Relaxed crystal structures

MgMnGe (P-62m), relaxed in r2SCAN:
{"group": "P-62m", "cell": {"a": 6.665, "c": 4.04}, "sites": [["Mg", "3f", 0.4202, 0, 0], ["Mn", "3g", 0.7551, 0, 0.5], ["Ge", "1a", 0, 0, 0], ["Ge", "2d", "1/3", "2/3", 0.5]]}
